Relaxed surfaces of VW8O25 (P2)

Miller indices refer to the conventional cell with roughly a = 12.2 Å, b = 3.8 Å, c = 10.2 Å, beta = 99.1°. A slab's termination, or an adsorbate's site, needn't be the most stable one. Unless it was free, the lattice is the bulk crystal's, which may come from another functional.

A (100) slab (25 O, 1 V and 8 W atoms, net moment 1.4 μB), relaxed in RPBE:
34
Lattice="3.8313 0 0 0 10.3716 0 0 0 27.7764" pbc="T T F"
O 0.007 0.843 7.196
W 0.007 0.953 8.89
O 0.011 2.966 9.115
O 1.925 0.992 9.215
O 0.015 9.439 9.422
O 1.934 7.604 9.857
O 0.014 5.741 10.22
W 0.028 7.716 10.2
W 0.02 3.913 10.701
O 1.926 3.937 10.772
O 0 1.89 11.369
O 0.035 8.077 11.896
O 3.829 3.975 12.737
W 3.721 1.781 13.228
O 1.892 1.904 13.291
O 3.825 0.041 13.536
V 0.21 8.498 13.888
O 1.892 8.498 13.888
O 3.825 6.583 14.24
O 1.892 4.72 14.486
W 3.721 4.843 14.549
O 3.829 2.649 15.039
O 0.035 8.919 15.881
O 0 4.735 16.407
O 1.926 2.687 17.005
W 0.02 2.711 17.076
O 0.014 0.883 17.557
W 0.028 9.28 17.576
O 1.934 9.392 17.919
O 0.015 7.557 18.355
O 1.925 5.632 18.562
O 0.011 3.658 18.661
W 0.007 5.671 18.886
O 0.007 5.781 20.58

A (100) slab with H added as an adsorbate (1 H, 50 O, 2 V and 16 W atoms, net moment 2.7 μB), relaxed in RPBE with the first 52 atoms held:
69
Lattice="7.6626 0 0 0 10.3716 0 0 0 27.7764" pbc="T T F"
O 0.007 0.843 5.946
O 3.838 0.843 5.946
W 0.007 0.953 7.64
W 3.838 0.953 7.64
O 0.011 2.966 7.865
O 3.842 2.966 7.865
O 1.925 0.992 7.965
O 5.756 0.992 7.965
O 0.015 9.439 8.172
O 3.846 9.439 8.172
O 1.934 7.604 8.607
O 5.765 7.604 8.607
O 0.014 5.741 8.97
O 3.846 5.741 8.97
W 0.028 7.716 8.95
W 3.859 7.716 8.95
W 0.02 3.913 9.451
O 1.926 3.937 9.522
W 3.851 3.913 9.451
O 5.757 3.937 9.522
O 0 1.89 10.119
O 3.831 1.89 10.119
O 0.035 8.077 10.646
O 3.866 8.077 10.646
O 3.829 3.975 11.487
O 7.66 3.975 11.487
W 3.721 1.781 11.978
W 7.552 1.781 11.978
O 1.892 1.904 12.041
O 5.724 1.904 12.041
O 3.825 0.041 12.286
O 7.657 0.041 12.286
V 0.21 8.498 12.638
O 1.892 8.498 12.638
V 4.041 8.498 12.638
O 5.724 8.498 12.638
O 3.825 6.583 12.99
O 7.657 6.583 12.99
O 1.892 4.72 13.236
O 5.724 4.72 13.236
W 3.721 4.843 13.299
W 7.552 4.843 13.299
O 3.829 2.649 13.789
O 7.66 2.649 13.789
O 0.035 8.919 14.631
O 3.866 8.919 14.631
O 0 4.735 15.157
O 3.831 4.735 15.157
W 0.02 2.711 15.826
O 1.926 2.687 15.755
W 3.851 2.711 15.826
O 5.757 2.687 15.755
O 0.016 0.875 16.296
O 3.845 0.88 16.263
W 0.027 9.271 16.326
W 3.858 9.288 16.319
O 1.938 9.374 16.725
O 5.758 9.377 16.722
O 3.849 7.445 16.903
O 0.012 7.504 17.057
O 1.949 5.6 17.307
O 0.012 3.664 17.425
O 3.841 3.651 17.427
W 3.834 5.63 17.435
O 5.73 5.607 17.409
W 0.013 5.651 17.63
O 0.094 5.801 19.329
O 3.787 5.852 19.304
H 2.907 5.851 19.723

A (100) slab with H added as an adsorbate (1 H, 50 O, 2 V and 16 W atoms, net moment 2.9 μB), relaxed in RPBE with the first 52 atoms held:
69
Lattice="7.6626 0 0 0 10.3716 0 0 0 27.7764" pbc="T T F"
O 0.007 0.843 5.946
O 3.838 0.843 5.946
W 0.007 0.953 7.64
W 3.838 0.953 7.64
O 0.011 2.966 7.865
O 3.842 2.966 7.865
O 1.925 0.992 7.965
O 5.756 0.992 7.965
O 0.015 9.439 8.172
O 3.846 9.439 8.172
O 1.934 7.604 8.607
O 5.765 7.604 8.607
O 0.014 5.741 8.97
O 3.846 5.741 8.97
W 0.028 7.716 8.95
W 3.859 7.716 8.95
W 0.02 3.913 9.451
O 1.926 3.937 9.522
W 3.851 3.913 9.451
O 5.757 3.937 9.522
O 0 1.89 10.119
O 3.831 1.89 10.119
O 0.035 8.077 10.646
O 3.866 8.077 10.646
O 3.829 3.975 11.487
O 7.66 3.975 11.487
W 3.721 1.781 11.978
W 7.552 1.781 11.978
O 1.892 1.904 12.041
O 5.724 1.904 12.041
O 3.825 0.041 12.286
O 7.657 0.041 12.286
V 0.21 8.498 12.638
O 1.892 8.498 12.638
V 4.041 8.498 12.638
O 5.724 8.498 12.638
O 3.825 6.583 12.99
O 7.657 6.583 12.99
O 1.892 4.72 13.236
O 5.724 4.72 13.236
W 3.721 4.843 13.299
W 7.552 4.843 13.299
O 3.829 2.649 13.789
O 7.66 2.649 13.789
O 0.035 8.919 14.631
O 3.866 8.919 14.631
O 0 4.735 15.157
O 3.831 4.735 15.157
W 0.02 2.711 15.826
O 1.926 2.687 15.755
W 3.851 2.711 15.826
O 5.757 2.687 15.755
O 0.018 0.915 16.319
O 3.844 0.894 16.317
W 0.028 9.325 16.317
W 3.86 9.278 16.323
O 1.937 9.4 16.668
O 5.768 9.409 16.661
O 3.863 7.533 17.085
O 0.012 7.644 17.218
O 3.833 3.686 17.437
O 5.808 5.627 17.351
O 1.898 5.661 17.377
O 0.087 3.637 17.644
W 3.846 5.663 17.645
W 0.005 5.833 17.734
H 0.924 3.406 18.091
O 3.858 5.803 19.339
O 0.005 5.94 19.431

A (100) slab with OH added as an adsorbate (1 H, 51 O, 2 V and 16 W atoms, net moment 2.5 μB), relaxed in RPBE with the first 52 atoms held:
70
Lattice="7.6626 0 0 0 10.3716 0 0 0 27.7764" pbc="T T F"
O 0.007 0.843 5.946
O 3.838 0.843 5.946
W 0.007 0.953 7.64
W 3.838 0.953 7.64
O 0.011 2.966 7.865
O 3.842 2.966 7.865
O 1.925 0.992 7.965
O 5.756 0.992 7.965
O 0.015 9.439 8.172
O 3.846 9.439 8.172
O 1.934 7.604 8.607
O 5.765 7.604 8.607
O 0.014 5.741 8.97
O 3.846 5.741 8.97
W 0.028 7.716 8.95
W 3.859 7.716 8.95
W 0.02 3.913 9.451
O 1.926 3.937 9.522
W 3.851 3.913 9.451
O 5.757 3.937 9.522
O 0 1.89 10.119
O 3.831 1.89 10.119
O 0.035 8.077 10.646
O 3.866 8.077 10.646
O 3.829 3.975 11.487
O 7.66 3.975 11.487
W 3.721 1.781 11.978
W 7.552 1.781 11.978
O 1.892 1.904 12.041
O 5.724 1.904 12.041
O 3.825 0.041 12.286
O 7.657 0.041 12.286
V 0.21 8.498 12.638
O 1.892 8.498 12.638
V 4.041 8.498 12.638
O 5.724 8.498 12.638
O 3.825 6.583 12.99
O 7.657 6.583 12.99
O 1.892 4.72 13.236
O 5.724 4.72 13.236
W 3.721 4.843 13.299
W 7.552 4.843 13.299
O 3.829 2.649 13.789
O 7.66 2.649 13.789
O 0.035 8.919 14.631
O 3.866 8.919 14.631
O 0 4.735 15.157
O 3.831 4.735 15.157
W 0.02 2.711 15.826
O 1.926 2.687 15.755
W 3.851 2.711 15.826
O 5.757 2.687 15.755
O 7.661 0.92 16.127
O 3.838 0.893 16.299
W 3.8 9.261 16.323
W 7.602 9.241 16.438
O 1.968 9.347 16.579
O 5.717 9.36 16.624
O 7.646 7.383 16.868
O 3.844 7.531 17.111
O 1.94 5.579 17.318
O 5.733 5.563 17.328
O 0.01 3.615 17.447
O 3.834 3.633 17.415
W 0.008 5.63 17.601
W 3.84 5.664 17.659
O 0.041 9.721 18.319
H 0.848 9.922 18.813
O 0.011 5.87 19.284
O 3.832 5.784 19.352
